Relaxed structures from a DFT study of interstitial B at the 1/2⟨110⟩ 60° dislocation in Al (Fm-3m)

They can include metastable forms and reference structures, such as a clean host or a free molecule. Learned potentials proposed many of the starting structures, and made any amorphous part.

The defect in the dipole's cell (Al630B), relaxed in PBEsol with the first 417 atoms held:
631
Lattice="43.3893 0 -0.7098 1.2841 27.7781 0.7352 0 0 8.5178" pbc="T T T"
Al 20.826 1.059 -0.305
Al 42.283 10.453 -0.291
Al 22.583 3.271 -0.233
Al 24.313 5.518 -0.17
Al 40.767 8.048 -0.192
Al 37.671 3.33 -0.068
Al 29.294 5.449 -0.14
Al 34.268 5.519 -0.109
Al 39.254 5.678 -0.104
Al 26.018 7.792 -0.125
Al 30.944 7.769 -0.119
Al 21.109 7.94 -0.125
Al 35.867 7.873 -0.133
Al 27.684 10.086 -0.096
Al 22.811 10.21 -0.08
Al 41.154 1.187 -0.003
Al 42.734 3.523 -0.03
Al 24.48 12.485 -0.044
Al 2.209 8.272 0.344
Al 3.698 10.674 0.251
Al 0.896 5.864 0.652
Al 2.873 1.386 0.794
Al 4.491 3.717 0.83
Al 44.328 24.488 0.819
Al 8.019 1.49 0.991
Al 23.372 0.953 1.127
Al 18.273 1.177 1.109
Al 13.153 1.408 1.09
Al 9.747 3.768 1.118
Al 6.125 5.994 1.135
Al 25.104 3.194 1.203
Al 20.053 3.373 1.179
Al 14.944 3.61 1.175
Al 21.814 5.596 1.242
Al 43.195 8.152 1.166
Al 39.868 10.345 1.187
Al 26.805 5.466 1.262
Al 31.78 5.468 1.298
Al 36.758 5.592 1.316
Al 16.768 5.804 1.251
Al 41.759 5.77 1.322
Al 11.492 6.012 1.274
Al 28.48 7.762 1.299
Al 33.406 7.808 1.298
Al 23.559 7.853 1.292
Al 18.676 8.045 1.302
Al 38.322 7.954 1.264
Al 13.914 8.303 1.338
Al 25.244 10.131 1.331
Al 40.196 3.424 1.367
Al 9.278 8.399 1.398
Al 20.391 10.314 1.353
Al 15.6 10.571 1.396
Al 22.07 12.585 1.393
Al 17.28 12.84 1.433
Al 23.725 14.857 1.426
Al 10.841 10.766 1.463
Al 12.485 13.056 1.479
Al 18.94 15.113 1.468
Al 14.131 15.335 1.505
Al 9.285 15.421 1.545
Al 20.624 17.385 1.509
Al 15.8 17.611 1.541
Al 2.543 26.828 1.519
Al 4.59 8.361 1.597
Al 6.091 10.733 1.584
Al 7.673 13.087 1.55
Al 4.438 15.35 1.617
Al 1.169 17.57 1.647
Al 6.042 17.709 1.586
Al 10.927 17.733 1.557
Al 2.744 19.945 1.594
Al 17.502 19.881 1.586
Al 12.593 20.028 1.586
Al 7.667 20.05 1.58
Al 19.306 22.127 1.638
Al 4.342 22.299 1.57
Al 14.298 22.302 1.631
Al 9.317 22.37 1.6
Al 5.97 24.639 1.578
Al 7.621 26.969 1.622
Al 2.851 12.971 1.67
Al 21.102 24.333 1.704
Al 16.026 24.549 1.694
Al 10.992 24.67 1.651
Al 12.698 26.944 1.728
Al 1.298 10.569 1.763
Al 22.895 26.523 1.777
Al 17.784 26.762 1.766
Al 1.9 3.621 2.147
Al 0.314 1.288 2.159
Al 3.465 5.945 2.217
Al 43.389 26.731 2.198
Al 5.437 1.463 2.298
Al 7.12 3.751 2.441
Al 43.83 12.869 2.449
Al 20.826 1.059 2.534
Al 15.714 1.298 2.523
Al 10.59 1.477 2.476
Al 42.283 10.453 2.548
Al 22.583 3.271 2.606
Al 17.508 3.488 2.596
Al 12.357 3.721 2.583
Al 40.767 8.048 2.648
Al 29.294 5.449 2.7
Al 24.312 5.518 2.669
Al 34.268 5.519 2.73
Al 19.304 5.694 2.663
Al 39.254 5.678 2.736
Al 14.176 5.92 2.684
Al 8.78 6.023 2.666
Al 26.018 7.792 2.714
Al 30.943 7.769 2.72
Al 21.109 7.94 2.714
Al 35.867 7.873 2.706
Al 16.274 8.166 2.736
Al 27.684 10.086 2.743
Al 41.154 1.187 2.837
Al 37.671 3.33 2.771
Al 42.734 3.523 2.809
Al 11.592 8.408 2.785
Al 22.811 10.21 2.76
Al 17.988 10.436 2.791
Al 13.221 10.698 2.846
Al 24.48 12.485 2.796
Al 19.672 12.708 2.832
Al 6.946 8.365 2.88
Al 8.466 10.761 2.934
Al 14.886 12.964 2.875
Al 10.078 13.096 2.929
Al 21.332 14.981 2.868
Al 16.541 15.235 2.907
Al 11.711 15.399 2.942
Al 18.22 17.507 2.947
Al 5.264 13.044 3.023
Al 6.861 15.402 2.995
Al 3.602 17.651 3.031
Al 8.484 17.739 2.988
Al 13.367 17.689 2.969
Al 19.935 19.776 2.998
Al 5.204 20.01 3.003
Al 15.051 19.967 3.008
Al 10.131 20.057 3.002
Al 1.852 22.226 2.984
Al 6.83 22.35 3.002
Al 11.806 22.353 3.037
Al 3.457 24.572 2.968
Al 8.481 24.676 3.034
Al 5.082 26.911 2.983
Al 3.698 10.674 3.091
Al 2.017 15.271 3.087
Al 21.842 22.017 3.05
Al 16.796 22.224 3.058
Al 18.557 24.448 3.121
Al 13.506 24.626 3.097
Al 10.161 26.978 3.105
Al 2.209 8.272 3.184
Al 20.337 26.644 3.191
Al 15.237 26.868 3.173
Al 0.896 5.864 3.491
Al 2.873 1.386 3.633
Al 4.491 3.717 3.669
Al 44.328 24.488 3.658
Al 8.019 1.49 3.83
Al 18.273 1.177 3.948
Al 13.153 1.408 3.929
Al 23.372 0.953 3.966
Al 25.104 3.194 4.042
Al 20.053 3.373 4.018
Al 14.944 3.61 4.014
Al 9.747 3.768 3.958
Al 6.125 5.994 3.974
Al 43.195 8.152 4.005
Al 39.868 10.345 4.027
Al 26.805 5.466 4.102
Al 31.78 5.468 4.137
Al 21.814 5.596 4.082
Al 16.768 5.804 4.09
Al 11.492 6.012 4.114
Al 28.48 7.762 4.138
Al 33.406 7.808 4.137
Al 23.559 7.853 4.131
Al 18.676 8.045 4.142
Al 38.322 7.954 4.104
Al 40.196 3.424 4.206
Al 36.758 5.592 4.155
Al 41.759 5.77 4.161
Al 13.914 8.303 4.177
Al 9.278 8.399 4.238
Al 25.244 10.131 4.17
Al 20.391 10.314 4.192
Al 15.6 10.571 4.235
Al 22.07 12.585 4.233
Al 10.841 10.766 4.302
Al 17.28 12.84 4.272
Al 12.485 13.056 4.318
Al 23.725 14.857 4.265
Al 18.94 15.113 4.308
Al 14.131 15.335 4.344
Al 20.624 17.385 4.349
Al 4.59 8.361 4.436
Al 6.091 10.733 4.423
Al 7.673 13.087 4.389
Al 9.285 15.421 4.384
Al 15.8 17.611 4.38
Al 6.042 17.709 4.425
Al 10.927 17.733 4.397
Al 2.744 19.945 4.433
Al 17.502 19.881 4.426
Al 12.593 20.028 4.425
Al 7.667 20.05 4.419
Al 4.342 22.299 4.409
Al 9.317 22.37 4.44
Al 5.97 24.639 4.417
Al 2.543 26.828 4.358
Al 2.851 12.971 4.509
Al 4.438 15.35 4.456
Al 1.169 17.57 4.487
Al 19.306 22.127 4.477
Al 14.298 22.302 4.47
Al 21.102 24.333 4.543
Al 16.026 24.549 4.533
Al 10.992 24.67 4.49
Al 7.621 26.969 4.461
Al 1.298 10.569 4.602
Al 22.895 26.523 4.617
Al 17.784 26.762 4.605
Al 12.698 26.944 4.567
Al 0.314 1.288 4.998
Al 1.9 3.621 4.986
Al 43.389 26.731 5.037
Al 5.437 1.463 5.137
Al 3.465 5.945 5.056
Al 10.59 1.477 5.316
Al 7.12 3.751 5.281
Al 43.83 12.869 5.289
Al 20.826 1.059 5.374
Al 15.714 1.298 5.362
Al 22.583 3.271 5.445
Al 17.508 3.488 5.436
Al 12.357 3.721 5.422
Al 42.283 10.453 5.387
Al 29.294 5.449 5.539
Al 24.312 5.518 5.508
Al 19.304 5.694 5.502
Al 14.176 5.92 5.523
Al 8.78 6.023 5.506
Al 35.867 7.873 5.545
Al 40.767 8.048 5.487
Al 37.671 3.33 5.61
Al 42.734 3.523 5.648
Al 34.268 5.519 5.57
Al 39.254 5.678 5.575
Al 26.018 7.792 5.553
Al 30.944 7.769 5.56
Al 21.109 7.94 5.553
Al 16.274 8.166 5.576
Al 11.592 8.408 5.624
Al 27.684 10.086 5.582
Al 22.811 10.21 5.599
Al 17.988 10.436 5.63
Al 24.48 12.485 5.635
Al 41.154 1.187 5.676
Al 6.946 8.365 5.72
Al 13.221 10.698 5.685
Al 19.672 12.708 5.671
Al 14.886 12.964 5.714
Al 21.332 14.981 5.707
Al 16.541 15.235 5.746
Al 8.466 10.761 5.773
Al 10.078 13.096 5.768
Al 6.861 15.402 5.835
Al 11.711 15.399 5.781
Al 18.22 17.507 5.787
Al 8.484 17.739 5.827
Al 13.367 17.689 5.809
Al 19.935 19.776 5.837
Al 5.204 20.01 5.842
Al 15.051 19.967 5.847
Al 10.131 20.057 5.841
Al 1.852 22.226 5.823
Al 6.83 22.35 5.841
Al 3.457 24.572 5.807
Al 5.082 26.911 5.823
Al 3.698 10.674 5.93
Al 5.264 13.044 5.863
Al 2.017 15.271 5.926
Al 3.602 17.651 5.871
Al 21.842 22.017 5.889
Al 16.796 22.224 5.897
Al 11.806 22.353 5.877
Al 13.506 24.626 5.936
Al 8.481 24.676 5.873
Al 10.161 26.978 5.945
Al 2.209 8.272 6.023
Al 18.557 24.448 5.96
Al 20.337 26.644 6.031
Al 15.237 26.868 6.012
Al 0.896 5.864 6.33
Al 2.873 1.386 6.472
Al 4.491 3.717 6.508
Al 44.328 24.488 6.497
Al 8.019 1.49 6.669
Al 23.372 0.953 6.806
Al 18.273 1.177 6.787
Al 13.153 1.408 6.769
Al 9.747 3.768 6.797
Al 6.125 5.994 6.814
Al 43.195 8.152 6.845
Al 25.104 3.194 6.882
Al 20.053 3.373 6.858
Al 14.944 3.61 6.853
Al 26.805 5.466 6.941
Al 21.814 5.596 6.921
Al 16.768 5.804 6.929
Al 38.322 7.954 6.943
Al 39.868 10.345 6.866
Al 40.196 3.424 7.046
Al 31.78 5.468 6.976
Al 36.758 5.592 6.995
Al 41.759 5.77 7
Al 11.493 6.012 6.953
Al 28.48 7.762 6.977
Al 33.406 7.808 6.976
Al 23.559 7.853 6.971
Al 18.676 8.045 6.981
Al 13.914 8.303 7.016
Al 25.244 10.131 7.01
Al 20.391 10.314 7.032
Al 9.278 8.399 7.077
Al 15.6 10.571 7.074
Al 10.841 10.766 7.142
Al 22.07 12.585 7.072
Al 17.28 12.84 7.112
Al 23.725 14.857 7.105
Al 18.94 15.113 7.147
Al 7.673 13.087 7.228
Al 12.485 13.056 7.157
Al 14.131 15.335 7.183
Al 9.285 15.421 7.223
Al 20.624 17.385 7.188
Al 15.8 17.611 7.219
Al 10.927 17.733 7.236
Al 4.342 22.299 7.248
Al 2.543 26.828 7.197
Al 4.59 8.361 7.275
Al 6.091 10.733 7.262
Al 2.851 12.971 7.348
Al 4.438 15.35 7.295
Al 1.169 17.57 7.326
Al 6.042 17.709 7.265
Al 2.744 19.945 7.273
Al 17.502 19.881 7.265
Al 12.593 20.028 7.264
Al 7.667 20.05 7.258
Al 19.306 22.127 7.316
Al 14.298 22.302 7.31
Al 9.317 22.37 7.279
Al 5.97 24.639 7.256
Al 10.992 24.67 7.33
Al 7.621 26.969 7.301
Al 1.298 10.569 7.442
Al 21.102 24.333 7.382
Al 16.026 24.549 7.372
Al 17.784 26.762 7.445
Al 12.698 26.944 7.406
Al 22.895 26.523 7.456
Al 0.314 1.288 7.838
Al 1.9 3.621 7.826
Al 3.465 5.945 7.895
Al 43.389 26.731 7.876
Al 5.437 1.463 7.977
Al 7.12 3.751 8.12
Al 43.83 12.869 8.128
Al 15.714 1.298 8.202
Al 10.59 1.477 8.155
Al 17.508 3.488 8.275
Al 12.357 3.721 8.262
Al 19.304 5.694 8.341
Al 8.78 6.023 8.345
Al 14.176 5.92 8.362
Al 16.274 8.166 8.415
Al 11.592 8.408 8.464
Al 17.988 10.436 8.47
Al 13.221 10.698 8.524
Al 19.672 12.708 8.511
Al 21.332 14.981 8.546
Al 6.946 8.365 8.559
Al 8.466 10.761 8.613
Al 14.886 12.964 8.553
Al 10.078 13.096 8.607
Al 16.541 15.235 8.586
Al 11.711 15.399 8.621
Al 18.22 17.507 8.626
Al 13.367 17.689 8.648
Al 3.457 24.572 8.647
Al 5.264 13.044 8.702
Al 6.861 15.402 8.674
Al 3.602 17.651 8.71
Al 8.484 17.739 8.667
Al 19.935 19.776 8.677
Al 5.204 20.01 8.681
Al 15.051 19.967 8.687
Al 10.131 20.057 8.68
Al 21.842 22.017 8.728
Al 1.852 22.226 8.663
Al 16.796 22.224 8.737
Al 6.83 22.35 8.681
Al 11.806 22.353 8.716
Al 8.481 24.676 8.713
Al 5.082 26.911 8.662
Al 2.017 15.271 8.766
Al 18.557 24.448 8.8
Al 13.506 24.626 8.776
Al 10.161 26.978 8.784
Al 20.337 26.644 8.87
Al 15.237 26.868 8.852
Al 25.907 0.886 -0.277
Al 39.013 12.64 -0.261
Al 30.986 0.829 -0.151
Al 27.618 3.157 -0.197
Al 37.445 10.241 -0.187
Al 34.175 12.457 -0.155
Al 32.641 3.168 -0.11
Al 32.568 10.103 -0.126
Al 29.326 12.396 -0.087
Al 30.944 14.715 -0.095
Al 36.057 0.98 -0.042
Al 26.13 14.768 -0.019
Al 27.009 21.808 0.166
Al 28.773 24.069 0.296
Al 23.651 24.216 0.281
Al 25.445 26.422 0.36
Al 30.545 26.352 0.41
Al 35.715 26.4 0.706
Al 34.071 24.066 0.776
Al 39.258 24.287 0.816
Al 40.839 26.629 0.767
Al 37.724 21.927 0.888
Al 42.754 22.141 0.869
Al 42.994 15.169 1.016
Al 41.24 19.767 0.957
Al 41.423 12.754 1.098
Al 38.179 14.939 1.143
Al 39.738 17.351 1.052
Al 36.465 19.485 1.119
Al 28.44 0.856 1.175
Al 36.601 12.529 1.214
Al 34.949 17.106 1.212
B 33.618 20.938 1.246
Al 33.52 0.885 1.333
Al 30.134 3.137 1.267
Al 35.151 3.239 1.338
Al 30.126 10.079 1.311
Al 35.01 10.16 1.268
Al 31.753 12.407 1.303
Al 33.356 14.77 1.274
Al 38.605 1.085 1.399
Al 26.901 12.422 1.357
Al 28.541 14.724 1.367
Al 30.167 17.049 1.361
Al 31.747 19.474 1.372
Al 25.404 17.129 1.451
Al 27.064 19.411 1.495
Al 22.35 19.653 1.561
Al 29.677 21.792 1.582
Al 24.389 21.902 1.61
Al 26.214 24.11 1.698
Al 31.358 24.089 1.739
Al 27.992 26.358 1.801
Al 33.149 26.325 2.054
Al 36.719 24.192 2.208
Al 41.804 24.396 2.238
Al 38.289 26.528 2.17
Al 43.683 19.863 2.333
Al 40.26 22.049 2.302
Al 42.141 17.472 2.411
Al 38.835 19.654 2.443
Al 35.31 21.827 2.38
Al 40.586 15.054 2.498
Al 25.906 0.888 2.56
Al 27.619 3.16 2.64
Al 39.014 12.641 2.579
Al 35.773 14.816 2.629
Al 37.342 17.225 2.553
Al 30.985 0.83 2.692
Al 32.64 3.17 2.728
Al 32.569 10.103 2.714
Al 37.445 10.242 2.652
Al 34.175 12.456 2.681
Al 30.947 14.72 2.744
Al 32.537 17.08 2.711
Al 34.082 19.349 2.704
Al 36.056 0.981 2.799
Al 29.327 12.397 2.752
Al 26.131 14.768 2.819
Al 27.786 17.052 2.833
Al 23.02 17.253 2.904
Al 29.388 19.397 2.864
Al 32.42 21.865 2.938
Al 24.725 19.522 2.953
Al 27.022 21.805 3.004
Al 28.794 24.054 3.141
Al 23.649 24.217 3.12
Al 25.445 26.422 3.199
Al 30.551 26.338 3.255
Al 35.717 26.403 3.545
Al 34.123 24.02 3.614
Al 40.846 26.634 3.607
Al 37.798 21.948 3.745
Al 42.751 22.141 3.708
Al 39.277 24.303 3.656
Al 41.245 19.769 3.801
Al 41.424 12.754 3.938
Al 42.995 15.17 3.856
Al 39.735 17.358 3.896
Al 28.434 0.863 4.005
Al 38.18 14.939 3.988
Al 36.42 19.551 3.954
Al 30.134 3.14 4.108
Al 35.009 10.163 4.107
Al 31.751 12.406 4.141
Al 36.601 12.529 4.052
Al 33.355 14.757 4.11
Al 34.948 17.092 4.06
Al 33.519 0.887 4.173
Al 38.602 1.083 4.241
Al 35.151 3.238 4.18
Al 30.126 10.077 4.151
Al 26.901 12.423 4.195
Al 28.541 14.724 4.207
Al 30.172 17.055 4.196
Al 31.712 19.485 4.205
Al 25.404 17.128 4.291
Al 27.063 19.408 4.333
Al 22.351 19.653 4.4
Al 29.749 21.788 4.415
Al 24.392 21.901 4.446
Al 26.21 24.111 4.534
Al 31.409 24.067 4.589
Al 27.987 26.363 4.635
Al 33.16 26.302 4.886
Al 38.282 26.522 5.01
Al 36.705 24.176 5.057
Al 41.805 24.395 5.079
Al 43.683 19.862 5.173
Al 35.227 21.828 5.177
Al 40.265 22.046 5.153
Al 40.588 15.055 5.339
Al 42.141 17.47 5.251
Al 38.818 19.66 5.282
Al 25.902 0.889 5.399
Al 39.015 12.64 5.419
Al 37.335 17.252 5.388
Al 30.988 0.832 5.527
Al 27.619 3.158 5.48
Al 37.444 10.24 5.492
Al 34.176 12.458 5.521
Al 35.775 14.816 5.466
Al 32.539 17.076 5.549
Al 34.041 19.423 5.511
Al 36.054 0.977 5.638
Al 32.641 3.173 5.569
Al 32.569 10.104 5.551
Al 29.326 12.395 5.592
Al 30.949 14.725 5.584
Al 26.129 14.767 5.658
Al 27.79 17.053 5.672
Al 23.019 17.254 5.744
Al 29.383 19.4 5.706
Al 24.729 19.525 5.794
Al 27.013 21.808 5.833
Al 32.432 21.814 5.804
Al 28.779 24.071 5.962
Al 23.651 24.216 5.959
Al 25.44 26.424 6.037
Al 30.537 26.364 6.074
Al 35.707 26.392 6.386
Al 40.84 26.631 6.448
Al 42.755 22.14 6.55
Al 34.082 24.002 6.472
Al 39.266 24.294 6.497
Al 41.242 19.767 6.635
Al 37.747 21.949 6.577
Al 42.995 15.169 6.695
Al 39.732 17.36 6.733
Al 28.436 0.861 6.85
Al 41.425 12.753 6.775
Al 38.18 14.937 6.818
Al 36.393 19.575 6.809
Al 30.135 3.139 6.947
Al 35.009 10.163 6.947
Al 36.6 12.53 6.893
Al 34.95 17.089 6.868
Al 33.517 0.882 7.013
Al 35.15 3.24 7.017
Al 30.125 10.078 6.99
Al 26.901 12.422 7.035
Al 31.75 12.407 6.979
Al 28.54 14.723 7.045
Al 33.355 14.757 6.95
Al 30.169 17.048 7.039
Al 31.704 19.45 7.039
Al 38.602 1.082 7.079
Al 25.405 17.13 7.129
Al 27.068 19.413 7.178
Al 22.351 19.653 7.238
Al 29.61 21.789 7.235
Al 24.394 21.902 7.287
Al 26.208 24.112 7.371
Al 31.347 24.132 7.387
Al 27.989 26.364 7.473
Al 33.152 26.312 7.723
Al 38.276 26.514 7.847
Al 36.683 24.158 7.898
Al 41.806 24.397 7.918
Al 43.683 19.862 8.012
Al 40.257 22.047 7.987
Al 42.14 17.47 8.089
Al 38.821 19.656 8.115
Al 35.113 21.798 8.087
Al 40.587 15.054 8.176
Al 37.339 17.229 8.216
Al 35.773 14.82 8.306
Al 34.073 19.317 8.318
Al 32.533 17.065 8.396
Al 27.787 17.055 8.509
Al 23.02 17.253 8.582
Al 29.397 19.397 8.559
Al 24.725 19.523 8.632
Al 32.113 21.909 8.572
